Relaxed structures from a DFT study of one W atom on free-standing monolayer 1H-MoS2 with one S vacancy in the upper face, at 4% biaxial tension

They can include metastable forms and reference structures, such as a clean host or a free molecule. Learned potentials proposed many of the starting structures, and made any amorphous part.

A slab (Mo27S53W), relaxed in r2SCAN+rVV10:
81
Lattice="14.8468 8.5718 0 -14.8468 8.5718 0 0 0 17" pbc="T T F"
S -0.001 0.032 6.868
S -11.5 8.56 6.942
S 11.494 8.557 6.941
S -1.747 14.256 6.905
S 1.746 14.257 6.902
S -4.945 2.86 6.988
S -1.641 2.894 6.952
S 1.643 2.891 6.954
S 4.944 2.86 6.988
S -9.84 5.699 6.971
S -6.571 5.713 6.995
S -3.288 5.72 7.001
S 0 5.736 6.997
S 3.287 5.72 7.001
S 6.57 5.713 6.996
S 9.839 5.698 6.973
S -8.227 8.572 6.989
S -4.938 8.572 7.005
S -1.647 8.583 7.006
S 1.645 8.583 7.005
S 4.936 8.572 7.004
S 8.224 8.572 6.988
S -6.61 11.423 6.995
S -3.307 11.423 6.995
S -0.002 11.443 6.987
S 3.307 11.423 6.993
S 6.609 11.423 6.993
Mo 0.001 15.224 8.308
Mo -13.186 9.51 8.426
Mo 13.18 9.51 8.421
Mo -6.588 3.808 8.512
Mo -3.289 3.803 8.503
Mo 0.001 3.816 8.498
Mo 3.289 3.804 8.503
Mo 6.587 3.808 8.513
Mo -11.499 6.667 8.464
Mo -8.222 6.665 8.506
Mo -4.934 6.666 8.523
Mo -1.645 6.675 8.522
Mo 1.644 6.676 8.522
Mo 4.932 6.667 8.522
Mo 8.221 6.665 8.506
Mo 11.498 6.667 8.465
Mo -9.889 9.522 8.495
Mo -6.594 9.523 8.517
Mo -3.296 9.532 8.523
Mo -0.001 9.543 8.519
Mo 3.295 9.533 8.522
Mo 6.592 9.524 8.516
Mo 9.885 9.522 8.494
Mo -4.964 12.381 8.507
Mo -1.659 12.406 8.49
Mo 1.658 12.406 8.487
Mo 4.964 12.382 8.505
S 1.634 14.399 9.948
S -4.938 2.849 10.021
S -1.616 2.794 9.998
S 1.617 2.796 10
S 4.936 2.849 10.023
S -9.879 5.719 10.009
S -6.584 5.711 10.034
S -3.284 5.702 10.036
S 0 5.711 10.033
S 3.284 5.703 10.036
S 6.582 5.711 10.034
S 9.878 5.719 10.009
S -11.581 8.562 9.989
S -8.249 8.57 10.026
S -4.943 8.575 10.04
S -1.645 8.585 10.041
S 1.644 8.586 10.041
S 4.941 8.576 10.039
S 8.246 8.57 10.026
S 11.577 8.563 9.987
S -6.606 11.43 10.032
S 6.605 11.43 10.03
S -3.295 11.456 10.025
S 0.001 11.47 10.014
S 3.294 11.457 10.022
S -1.632 14.404 9.952
W -0.014 16.89 10.132

A slab (Mo27S53W), relaxed in r2SCAN+rVV10:
81
Lattice="14.8468 8.5718 0 -14.8468 8.5718 0 0 0 17" pbc="T T F"
W 0 15.117 6.535
S -2.007 14.255 7.23
S 2.006 14.254 7.231
S -4.955 2.914 7.415
S -1.686 2.907 7.368
S 1.685 2.907 7.368
S 4.953 2.914 7.414
S -9.759 5.738 7.393
S -6.556 5.746 7.41
S -0.001 5.742 7.397
S 6.554 5.746 7.41
S 9.758 5.738 7.392
S -3.293 5.762 7.401
S 3.291 5.762 7.401
S -11.451 8.628 7.37
S -8.218 8.614 7.413
S -4.964 8.588 7.408
S -1.656 8.608 7.39
S 1.655 8.608 7.39
S 4.963 8.588 7.409
S 8.216 8.614 7.413
S 11.45 8.628 7.37
S -3.401 11.399 7.372
S 3.399 11.398 7.372
S -6.637 11.455 7.41
S 0 11.496 7.384
S 6.636 11.455 7.41
S -0.001 16.998 7.821
Mo -1.775 1.045 8.859
Mo 1.774 1.045 8.859
Mo -0.001 3.818 8.903
Mo -6.58 3.852 8.937
Mo -3.293 3.87 8.928
Mo 3.291 3.87 8.928
Mo 6.579 3.852 8.936
Mo -8.178 6.7 8.934
Mo -4.931 6.697 8.934
Mo -1.647 6.707 8.912
Mo 1.646 6.707 8.912
Mo 4.929 6.697 8.934
Mo 8.177 6.7 8.933
Mo -11.356 6.753 8.902
Mo 11.355 6.754 8.902
Mo -3.325 9.54 8.916
Mo 3.324 9.54 8.917
Mo -9.862 9.583 8.93
Mo -6.597 9.558 8.934
Mo -0.001 9.573 8.881
Mo 6.596 9.558 8.935
Mo 9.861 9.583 8.93
Mo -5.004 12.399 8.92
Mo -1.8 12.383 8.869
Mo 1.799 12.383 8.869
Mo 5.003 12.399 8.921
Mo -0.001 14.598 8.854
S -0.001 11.52 10.349
S -1.64 2.876 10.426
S 1.638 2.876 10.426
S -9.803 5.739 10.447
S -0.001 5.734 10.418
S 9.802 5.739 10.447
S -3.276 5.763 10.449
S 3.275 5.763 10.449
S -11.526 8.64 10.431
S -1.633 8.623 10.419
S 1.631 8.623 10.42
S 11.525 8.64 10.431
S -3.354 11.431 10.441
S 3.353 11.431 10.442
S -1.818 14.315 10.365
S 1.817 14.315 10.365
S -4.94 2.91 10.451
S 4.938 2.91 10.451
S -6.557 5.748 10.465
S 6.555 5.748 10.464
S -8.225 8.613 10.454
S -4.947 8.598 10.451
S 4.946 8.598 10.451
S 8.224 8.612 10.454
S -6.623 11.459 10.455
S 6.622 11.459 10.455

A slab (Mo27S53W, net moment 2 μB), relaxed in r2SCAN+rVV10:
81
Lattice="14.8468 8.5718 0 -14.8468 8.5718 0 0 0 17" pbc="T T F"
S -1.625 2.743 6.889
S 1.621 2.743 6.889
S -9.87 5.711 6.924
S -6.594 5.699 6.904
S -3.31 5.682 6.886
S -0.002 5.694 6.869
S 3.307 5.681 6.886
S 6.591 5.699 6.904
S 9.867 5.711 6.924
S -8.178 8.553 6.925
S -4.922 8.566 6.884
S -1.644 8.56 6.865
S 1.641 8.56 6.865
S 4.919 8.565 6.884
S 8.176 8.553 6.925
S -9.842 11.386 6.942
S -6.585 11.418 6.907
S -3.298 11.443 6.877
S 3.295 11.442 6.877
S 6.582 11.417 6.907
S 9.839 11.386 6.941
S -0.001 11.455 6.871
S -1.679 14.365 6.875
S 1.676 14.365 6.876
S -11.396 8.57 6.988
S 11.394 8.571 6.988
W 0 0.826 7.364
Mo -3.345 3.793 8.421
Mo -0.003 3.826 8.4
Mo 3.342 3.792 8.421
Mo -1.647 6.647 8.389
Mo 1.644 6.647 8.389
Mo -8.204 6.653 8.442
Mo -4.935 6.661 8.405
Mo 4.932 6.661 8.405
Mo 8.201 6.654 8.441
Mo -6.54 9.51 8.428
Mo -3.275 9.523 8.391
Mo -0.001 9.527 8.378
Mo 3.272 9.523 8.391
Mo 6.538 9.509 8.428
Mo -8.226 12.376 8.435
Mo -4.947 12.366 8.418
Mo -1.655 12.407 8.39
Mo 1.652 12.407 8.39
Mo 4.945 12.366 8.418
Mo 8.223 12.375 8.435
Mo -0.001 15.241 8.361
Mo -11.484 6.666 8.462
Mo 11.482 6.667 8.462
Mo -9.753 9.494 8.504
Mo 9.751 9.494 8.503
Mo -12.779 9.568 8.646
Mo 12.778 9.57 8.646
S -0.001 0.103 9.652
S -6.568 5.707 9.949
S -3.307 5.709 9.92
S -0.002 5.716 9.917
S 3.303 5.708 9.92
S 6.566 5.708 9.949
S -4.888 8.563 9.93
S -1.632 8.565 9.902
S 1.629 8.564 9.902
S 4.886 8.563 9.929
S -6.568 11.417 9.948
S -3.272 11.428 9.916
S -0.001 11.445 9.892
S 3.269 11.428 9.916
S 6.565 11.417 9.948
S -1.632 14.306 9.916
S 1.629 14.306 9.916
S -1.706 2.965 9.993
S 1.702 2.965 9.992
S -8.116 8.538 9.989
S 8.113 8.538 9.989
S -9.85 11.444 9.971
S 9.847 11.444 9.97
S -4.991 14.242 9.956
S 4.989 14.241 9.956
S -11.297 8.455 10.135
S 11.295 8.456 10.134

A slab (Mo27S53W, net moment 2 μB), relaxed in r2SCAN+rVV10:
81
Lattice="14.8468 8.5718 0 -14.8468 8.5718 0 0 0 17" pbc="T T F"
S -1.47 3.473 6.78
S 11.103 8.107 6.78
S -4.693 2.708 6.997
S 1.724 2.893 7.096
S -9.9 5.715 7.113
S -6.547 5.688 7.1
S -3.256 5.897 7.087
S 0.119 5.872 7.149
S 8.111 8.442 7.088
S -8.238 8.542 7.137
S -11.566 8.596 7.101
S 3.329 11.434 7.137
S 6.647 11.397 7.1
S -5.027 14.104 7.149
S -1.645 14.203 7.096
S 1.619 14.29 7.101
Mo -2.44 1.408 7.228
S 6.569 5.642 7.159
S 3.341 5.724 7.167
S -4.936 8.584 7.16
S -1.602 8.632 7.159
S 1.699 8.616 7.169
S 4.944 8.554 7.16
S -9.875 11.395 7.155
S -6.613 11.363 7.169
S -3.288 11.387 7.167
S 0.04 11.425 7.155
S -0.21 0.12 7.3
Mo -3.123 3.973 8.489
Mo 9.843 9.289 8.489
Mo 1.646 1.017 8.61
Mo -6.493 3.748 8.557
Mo 0.125 3.919 8.595
Mo -8.225 6.63 8.625
Mo -11.586 6.689 8.618
Mo -4.918 6.67 8.647
Mo 6.611 9.495 8.647
Mo 4.992 12.379 8.625
Mo -3.332 15.074 8.596
Mo -0.059 15.208 8.61
Mo 3.341 3.801 8.67
Mo 4.968 6.647 8.69
Mo 8.207 6.58 8.662
Mo -1.596 6.745 8.662
Mo 1.722 6.729 8.695
Mo -9.899 9.487 8.655
Mo -6.605 9.48 8.682
Mo -3.273 9.516 8.69
Mo 0.046 9.552 8.691
Mo 3.333 9.551 8.682
Mo -8.25 12.327 8.691
Mo -4.967 12.287 8.696
Mo -1.622 12.348 8.67
Mo 1.68 12.4 8.655
W -1.45 0.836 9.198
S -4.78 2.759 9.949
S -1.525 2.995 10.143
S -6.553 5.619 10.113
S -9.901 5.715 10.128
S 11.49 8.393 10.143
S -11.624 8.569 10.141
S 6.703 11.436 10.113
S 1.613 14.353 10.141
S 1.66 2.863 10.153
S -3.245 5.741 10.151
S 3.338 5.704 10.209
S 6.593 5.662 10.211
S 0.068 5.771 10.174
S -8.257 8.5 10.175
S -4.94 8.539 10.192
S 8.251 8.511 10.151
S -1.607 8.601 10.21
S 1.703 8.62 10.22
S 4.981 8.579 10.192
S -9.894 11.372 10.195
S -6.614 11.358 10.22
S -3.272 11.399 10.21
S 0.051 11.453 10.196
S 3.356 11.472 10.175
S -4.965 14.198 10.175
S -1.65 14.273 10.154

A slab (Mo27S53W, net moment 2 μB), relaxed in r2SCAN+rVV10:
81
Lattice="14.8468 8.5718 0 -14.8468 8.5718 0 0 0 17" pbc="T T F"
S 1.567 2.843 6.875
S 4.926 2.845 6.87
S -4.942 2.929 6.943
S -6.596 5.734 6.908
S -0.012 5.742 6.924
S 3.288 5.706 6.878
S 6.612 5.715 6.866
S 9.915 5.726 6.871
S -3.32 5.785 6.926
S -11.602 8.509 6.875
S -8.262 8.568 6.877
S -4.958 8.6 6.884
S -1.64 8.585 6.905
S 1.666 8.565 6.908
S 4.968 8.551 6.885
S 8.271 8.597 6.888
S 11.657 8.607 6.89
S -6.592 11.442 6.865
S -3.267 11.438 6.887
S 0.066 11.401 6.942
S 3.35 11.377 6.926
S 6.614 11.432 6.906
S 4.967 14.263 6.924
S -1.567 14.367 6.889
S -1.726 2.989 6.989
S 1.727 14.155 6.987
W 14.131 8.158 7.363
Mo 1.647 0.952 8.36
Mo -6.607 3.834 8.437
Mo 3.274 3.801 8.39
Mo 6.596 3.809 8.378
Mo 4.962 6.646 8.391
Mo -8.237 6.678 8.419
Mo -4.967 6.726 8.43
Mo -1.662 6.713 8.443
Mo 1.663 6.673 8.419
Mo 8.266 6.674 8.39
Mo 11.532 6.661 8.401
Mo -9.919 9.508 8.389
Mo -6.611 9.548 8.391
Mo -3.302 9.542 8.406
Mo 0.017 9.507 8.436
Mo 3.341 9.48 8.429
Mo 6.61 9.515 8.407
Mo 9.889 9.572 8.423
Mo 4.983 12.349 8.443
Mo -4.934 12.396 8.39
Mo -1.613 12.353 8.421
Mo -0.033 3.866 8.462
Mo -3.347 3.951 8.505
Mo 1.748 12.271 8.504
Mo 3.332 15.183 8.462
Mo -1.899 1.291 8.647
Mo 0.172 14.855 8.644
S 14.758 8.52 9.651
S 1.642 2.831 9.916
S 4.935 2.85 9.891
S -6.605 5.749 9.949
S 3.314 5.69 9.916
S 6.613 5.702 9.902
S 9.896 5.715 9.918
S 4.986 8.523 9.931
S -11.574 8.579 9.915
S -8.263 8.599 9.915
S -4.973 8.631 9.93
S -1.66 8.603 9.95
S 1.675 8.551 9.949
S 8.249 8.58 9.921
S -6.602 11.45 9.902
S -3.292 11.428 9.92
S -4.988 2.894 9.972
S -9.839 5.702 9.956
S -3.337 5.848 9.99
S 0.017 5.772 9.956
S 11.425 8.566 9.995
S 3.394 11.331 9.99
S 0.012 11.379 9.971
S 6.619 11.406 9.951
S -1.715 14.186 9.992
S -1.676 3.133 10.135
S 1.876 14.128 10.134

A slab (Mo27S53W, net moment 2 μB), relaxed in r2SCAN+rVV10:
81
Lattice="14.8468 8.5718 0 -14.8468 8.5718 0 0 0 17" pbc="T T F"
S -11.301 8.451 6.865
S 11.293 8.451 6.865
S -1.708 2.962 7.005
S 1.701 2.963 7.004
S -8.118 8.534 7.011
S 8.111 8.534 7.011
S -9.851 11.44 7.028
S 9.844 11.44 7.029
S -4.993 14.237 7.044
S 4.986 14.238 7.045
S -6.571 5.704 7.051
S -3.309 5.705 7.08
S -0.004 5.712 7.082
S 3.302 5.706 7.079
S 6.564 5.704 7.05
S -4.891 8.559 7.071
S -1.634 8.561 7.099
S 1.627 8.561 7.099
S 4.884 8.56 7.071
S -6.57 11.413 7.052
S -3.273 11.424 7.085
S -0.004 11.441 7.11
S 3.266 11.424 7.086
S 6.563 11.413 7.053
S -1.634 14.302 7.085
S 1.626 14.301 7.085
S -0.004 0.098 7.346
Mo -12.783 9.567 8.351
Mo 12.775 9.566 8.352
Mo -11.488 6.662 8.538
Mo 11.48 6.662 8.538
Mo -9.756 9.49 8.495
Mo 9.749 9.49 8.496
Mo -3.347 3.789 8.578
Mo -0.003 3.822 8.598
Mo 3.34 3.789 8.577
Mo -8.207 6.65 8.558
Mo -1.65 6.643 8.611
Mo 1.642 6.643 8.61
Mo 8.199 6.65 8.558
Mo -4.937 6.657 8.595
Mo 4.93 6.657 8.595
Mo -6.543 9.506 8.571
Mo -3.277 9.519 8.61
Mo -0.004 9.522 8.623
Mo 3.27 9.519 8.61
Mo 6.536 9.506 8.572
Mo -8.228 12.372 8.564
Mo -4.949 12.362 8.582
Mo -1.657 12.403 8.611
Mo 1.65 12.403 8.612
Mo 4.942 12.362 8.583
Mo 8.22 12.372 8.565
Mo -0.003 15.238 8.64
W -0.003 0.823 9.634
S -11.4 8.568 10.01
S 11.393 8.567 10.011
S -1.626 2.74 10.109
S 1.62 2.74 10.109
S -9.873 5.708 10.077
S -6.597 5.695 10.096
S -3.312 5.677 10.113
S -0.003 5.689 10.13
S 3.305 5.678 10.113
S 6.589 5.695 10.095
S 9.865 5.707 10.076
S 8.174 8.55 10.075
S -8.182 8.55 10.075
S -4.925 8.561 10.117
S -1.646 8.555 10.135
S 1.639 8.555 10.135
S 4.918 8.561 10.117
S -9.844 11.382 10.057
S -6.588 11.413 10.093
S -3.3 11.438 10.124
S 3.293 11.438 10.124
S 6.58 11.414 10.094
S 9.837 11.382 10.058
S -0.004 11.451 10.131
S -1.681 14.361 10.126
S 1.674 14.361 10.126

A slab (Mo27S53), relaxed in r2SCAN+rVV10:
80
Lattice="14.8468 8.5718 0 -14.8468 8.5718 0 0 0 17" pbc="T T F"
S -1.697 2.971 6.947
S 1.693 2.971 6.947
S -4.98 2.89 7.008
S 4.977 2.89 7.008
S -9.883 5.721 7.005
S -6.602 5.735 7.006
S -0.002 5.749 7.001
S 6.599 5.735 7.006
S 9.879 5.721 7.005
S -3.32 5.766 6.996
S 3.316 5.766 6.996
S -11.439 8.576 6.95
S -8.21 8.586 6.999
S -4.951 8.588 7.009
S -1.654 8.584 7.004
S 1.651 8.584 7.004
S 4.948 8.588 7.009
S 8.206 8.586 6.999
S 11.436 8.577 6.95
S -6.596 11.445 7.006
S -3.323 11.412 6.998
S -0.002 11.412 7.009
S 3.319 11.412 6.998
S 6.592 11.445 7.006
S -1.714 14.214 6.952
S 1.711 14.214 6.952
S -0.002 0.014 7.559
Mo -1.862 1.089 8.413
Mo 1.858 1.089 8.412
Mo -0.002 15.011 8.419
Mo -6.616 3.835 8.525
Mo -0.002 3.837 8.5
Mo 6.612 3.835 8.525
Mo -3.32 3.874 8.513
Mo 3.317 3.874 8.513
Mo -11.538 6.677 8.504
Mo -8.237 6.688 8.524
Mo -4.958 6.692 8.53
Mo -1.661 6.691 8.52
Mo 1.658 6.691 8.52
Mo 4.955 6.692 8.53
Mo 8.234 6.688 8.524
Mo 11.535 6.677 8.504
Mo -9.847 9.533 8.515
Mo -6.589 9.543 8.531
Mo -3.305 9.529 8.529
Mo -0.002 9.521 8.523
Mo 3.301 9.529 8.529
Mo 6.585 9.543 8.531
Mo 9.844 9.533 8.515
Mo -4.953 12.385 8.523
Mo -1.684 12.355 8.515
Mo 1.681 12.355 8.515
Mo 4.95 12.385 8.523
S -4.963 2.882 10.028
S -1.675 2.882 10.015
S 1.671 2.882 10.015
S 4.96 2.882 10.028
S -9.902 5.733 10.027
S -6.605 5.734 10.049
S -0.002 5.725 10.023
S 6.602 5.734 10.049
S 9.899 5.733 10.027
S -3.311 5.75 10.047
S 3.307 5.75 10.047
S -11.529 8.604 10.017
S -8.227 8.588 10.05
S -1.651 8.58 10.048
S 1.647 8.58 10.048
S 8.224 8.587 10.049
S 11.525 8.604 10.017
S -6.595 11.449 10.05
S -3.313 11.425 10.049
S -0.002 11.428 10.028
S 3.31 11.425 10.049
S 6.592 11.449 10.05
S -1.649 14.275 10.019
S 1.646 14.275 10.019
S -4.95 8.588 10.053
S 4.947 8.588 10.053
